Relaxed point defects in Gd2MnN3 (Immm)

Each is one defect in a periodic cell, named by the atoms that it adds and removes. Nearby atoms may have rearranged, and its site needn't be the most stable one. Unless it was free, the lattice is the bulk crystal's, which may come from another functional.

One N vacancy (Gd24Mn12N35, net moment 0.8 μB), relaxed in r2SCAN:
71
Lattice="-7.551 6.7678 0 9.438 1.6911 6.2422 9.438 1.6911 -6.2422" pbc="T T T"
Gd 7.414 3.483 -4.355
Gd 3.911 6.667 -4.355
N 9.443 4.937 -4.232
N 5.663 5.075 -4.221
N 1.882 5.213 -4.232
N 0.002 3.381 -2.019
N 3.77 3.402 -2.015
N 7.566 3.351 -2.029
N 11.324 3.35 -2.024
N 15.179 3.383 -1.973
N 7.555 6.748 -2.015
N -3.854 6.767 -1.973
N 0.001 6.8 -2.024
N 3.759 6.799 -2.029
N 11.323 6.769 -2.019
Gd 1.93 1.742 -1.883
Gd 5.663 1.693 -1.851
Gd 9.451 5.032 -1.881
Gd 1.874 5.118 -1.881
Gd 9.395 8.408 -1.883
Gd 5.662 8.457 -1.851
Gd -1.903 5.075 -1.838
Gd 5.663 5.075 -1.834
Gd 13.228 5.075 -1.838
Gd 9.438 1.691 -1.68
Mn 0.007 3.342 0
N -1.888 3.391 0
N 1.897 3.414 0.003
Mn 3.781 3.435 -0.016
N 5.667 3.401 -0.004
Mn 7.545 3.39 0.012
N 9.448 3.351 0.019
Mn 11.346 3.374 0.012
N 13.234 3.384 -0.007
Mn 15.123 3.394 0.032
N 5.658 6.749 -0.004
Mn 7.544 6.715 -0.016
N 9.428 6.736 0.003
Mn -3.798 6.756 0.032
N -1.909 6.766 -0.007
Mn -0.021 6.776 0.012
N 1.877 6.799 0.019
Mn 3.78 6.76 0.012
Mn 11.318 6.808 0
N 13.213 6.759 0
N 17.073 3.379 0.168
N -5.748 6.771 0.168
Gd 5.677 1.698 1.875
Gd 9.438 1.691 1.857
Gd 2.039 1.798 1.889
Gd 9.433 5.046 1.875
Gd -1.884 5.096 1.866
Gd 1.892 5.104 1.875
Gd 5.663 5.075 1.867
Gd 13.209 5.054 1.866
Gd 9.286 8.352 1.889
Gd 5.648 8.452 1.875
N 3.788 3.366 2.025
N 7.55 3.399 2.021
N 11.338 3.415 2.015
N 15.08 3.389 2.029
N -0.013 6.735 2.015
N -3.755 6.761 2.029
N 3.775 6.751 2.021
N 7.537 6.784 2.025
N 9.438 1.691 4.203
N 5.663 5.075 4.226
Gd 7.52 3.41 4.355
Gd 3.805 6.74 4.355
Mn 9.438 1.691 6.019
Mn 5.663 5.075 6.214
